Relaxed structures: P-3m1 MgI2(0001) on P-31m SrSb2O6(10-11)

5 cells of MgI2(0001) on 2 of SrSb2O6(10-11), with [1-100] along [2-1-1-3]; the film is strained by +4.5% and −4.7% in the plane and +0.4% along its normal. The learned potential PET-MAD placed the film on the substrate, for up to three pairs of terminations. DFT then relaxed up to 6 Å on each side of the interface, with the rest of the substrate held and the rest of the film rigid, and the same atoms of each slab alone.

The interface (30 I, 15 Mg, 72 O, 24 Sb and 12 Sr atoms), relaxed in r2SCAN+rVV10:
153
Lattice="2.643 7.0393 0 -10.5722 0 0 0 0 53.76" pbc="T T F"
O -5.79 0.345 7.246
O -0.504 0.345 7.246
O -6.843 3.114 7.208
O -1.557 3.114 7.208
Sb -5.328 2.027 7.901
Sb -0.042 2.027 7.901
O -4.301 3.767 7.936
O 0.985 3.767 7.936
Sr -5.14 6.207 8.264
Sr 0.146 6.207 8.264
O -8.85 1.429 8.633
O -3.564 1.429 8.633
Sb -7.911 3.19 8.858
Sb -2.625 3.19 8.858
O -7.272 5.043 9.299
O -1.986 5.043 9.299
O -6.304 2.214 9.592
O -1.018 2.214 9.592
O -4.3 6.155 10.617
O 0.986 6.155 10.617
O -8.613 3.378 10.727
O -3.327 3.378 10.727
Sb -7.928 5.191 11.185
Sb -2.642 5.191 11.185
O -6.942 6.897 11.501
O -1.656 6.897 11.501
Sr -5.266 2.183 11.831
Sr 0.021 2.183 11.831
O -6.282 4.482 12.072
O -0.996 4.482 12.072
Sb -5.286 6.186 12.36
Sb 0 6.186 12.36
O -7.279 0.98 12.799
O -1.992 0.98 12.799
O -3.639 5.215 12.928
O 1.647 5.215 12.928
O -9.576 2.102 14.11
O -4.29 2.102 14.11
O -5.937 6.337 14.239
O -0.651 6.337 14.239
Sb -7.929 1.131 14.678
Sb -2.643 1.131 14.678
O -6.933 2.835 14.966
O -1.647 2.835 14.966
Sr -7.929 5.147 15.258
Sr -2.643 5.147 15.258
O -6.282 0.42 15.55
O -0.996 0.42 15.55
Sb -5.286 2.124 15.837
Sb 0 2.124 15.837
O -4.636 3.957 16.276
O 0.651 3.957 16.276
O -8.925 1.153 16.406
O -3.639 1.153 16.406
O -6.933 5.08 17.587
O -1.647 5.08 17.587
O -5.937 2.275 17.717
O -0.651 2.275 17.717
Sb -5.286 4.109 18.156
Sb 0 4.109 18.156
O -4.29 5.812 18.443
O 0.996 5.812 18.443
Sr -7.929 1.085 18.735
Sr -2.643 1.085 18.735
O -8.925 3.397 19.028
O -3.639 3.397 19.028
Sb -7.929 5.101 19.315
Sb -2.643 5.101 19.315
O -7.279 6.934 19.754
O -1.992 6.934 19.754
O -6.282 4.13 19.884
O -0.996 4.13 19.884
O -6.933 1.017 21.065
O -1.647 1.017 21.065
O -8.58 5.252 21.194
O -3.294 5.252 21.194
Sb -5.286 0.046 21.633
Sb 0 0.046 21.633
O -9.566 1.745 21.926
O -4.286 1.744 21.913
Sr -0.026 4.04 22.145
Sr -5.31 4.045 22.155
O -6.278 6.376 22.503
O -0.988 6.37 22.485
Sb -7.926 1.037 22.813
Sb -2.648 1.031 22.793
O -1.981 2.852 23.229
O -7.234 2.845 23.277
O -6.269 0.077 23.375
O -0.989 0.079 23.368
O -4.304 3.994 24.397
O 1.031 4.016 24.372
O -8.58 1.196 24.701
O -3.296 1.184 24.672
Sb -7.942 3.045 25.136
Sb -2.675 3.039 25.089
O -1.741 4.791 25.3
O -7.004 4.797 25.378
Sr -5.385 0.035 25.748
Sr -0.139 0.029 25.71
O -0.986 2.459 25.985
Sb 0.019 4.203 26.03
O -6.285 2.465 26.091
Sb -5.24 4.194 26.106
O -4.742 5.88 26.709
O 0.441 5.904 26.65
O -9.04 3.149 26.768
O -3.709 3.098 26.754
I -8.268 1.101 29.514
I -1.371 2.579 29.483
I -1.921 6.767 29.463
I -5.148 3.908 29.592
I 1.832 5.383 29.557
Mg -2.244 0.211 31.162
Mg -6.004 1.577 31.204
Mg 0.927 3.003 31.174
Mg -2.783 4.418 31.164
Mg -6.508 5.846 31.246
I -3.67 2.065 32.832
I -0.498 4.912 32.828
I 0.021 0.703 32.887
I -7.388 3.465 32.904
I -4.185 6.283 32.87
I -8.218 1.221 36.403
I -1.346 2.629 36.403
I -5.046 4.037 36.403
I 1.826 5.444 36.403
I -1.874 6.852 36.403
Mg -2.227 0.282 38.074
Mg -5.927 1.69 38.074
Mg 0.945 3.098 38.074
Mg -2.755 4.506 38.074
Mg -6.456 5.914 38.074
I 0.064 0.752 39.746
I -3.636 2.159 39.746
I -7.337 3.567 39.746
I -0.465 4.975 39.746
I -4.165 6.383 39.746
I -8.192 1.281 43.263
I -1.321 2.689 43.263
I -5.021 4.097 43.263
I 1.851 5.505 43.263
I -1.849 6.913 43.263
Mg -2.204 0.335 44.928
Mg -5.904 1.743 44.928
Mg 0.968 3.151 44.928
Mg -2.732 4.559 44.928
Mg -6.433 5.966 44.928
I 0.088 0.801 46.585
I -3.612 2.209 46.585
I -7.312 3.617 46.585
I -0.441 5.025 46.585
I -4.141 6.433 46.585

The strained slab of P-3m1 MgI2(0001) alone (30 I and 15 Mg atoms), relaxed in r2SCAN+rVV10:
45
Lattice="2.643 7.0393 0 -10.5722 0 0 0 0 30.24" pbc="T T F"
I -8.257 1.141 6.612
I -1.383 2.551 6.613
I -5.086 3.956 6.611
I 1.788 5.364 6.612
I -1.916 6.773 6.608
Mg -2.271 0.2 8.271
Mg -5.967 1.609 8.272
Mg 0.904 3.017 8.276
Mg -2.799 4.422 8.279
Mg -6.496 5.831 8.276
I 0.021 0.664 9.938
I -3.677 2.076 9.939
I -7.379 3.479 9.94
I -0.507 4.889 9.94
I -4.206 6.297 9.942
I -8.222 1.21 13.449
I -1.35 2.618 13.449
I -5.05 4.026 13.449
I 1.822 5.433 13.449
I -1.879 6.841 13.449
Mg -2.231 0.271 15.121
Mg -5.931 1.679 15.121
Mg 0.941 3.087 15.121
Mg -2.76 4.495 15.121
Mg -6.46 5.903 15.121
I 0.06 0.741 16.792
I -3.641 2.148 16.792
I -7.341 3.556 16.792
I -0.469 4.964 16.792
I -4.169 6.372 16.792
I -8.197 1.27 20.309
I -1.325 2.678 20.309
I -5.025 4.086 20.309
I 1.847 5.494 20.309
I -1.854 6.902 20.309
Mg -2.208 0.324 21.975
Mg -5.908 1.732 21.975
Mg 0.964 3.14 21.975
Mg -2.737 4.548 21.975
Mg -6.437 5.955 21.975
I 0.084 0.79 23.632
I -3.616 2.198 23.632
I -7.317 3.606 23.632
I -0.445 5.014 23.632
I -4.145 6.422 23.632
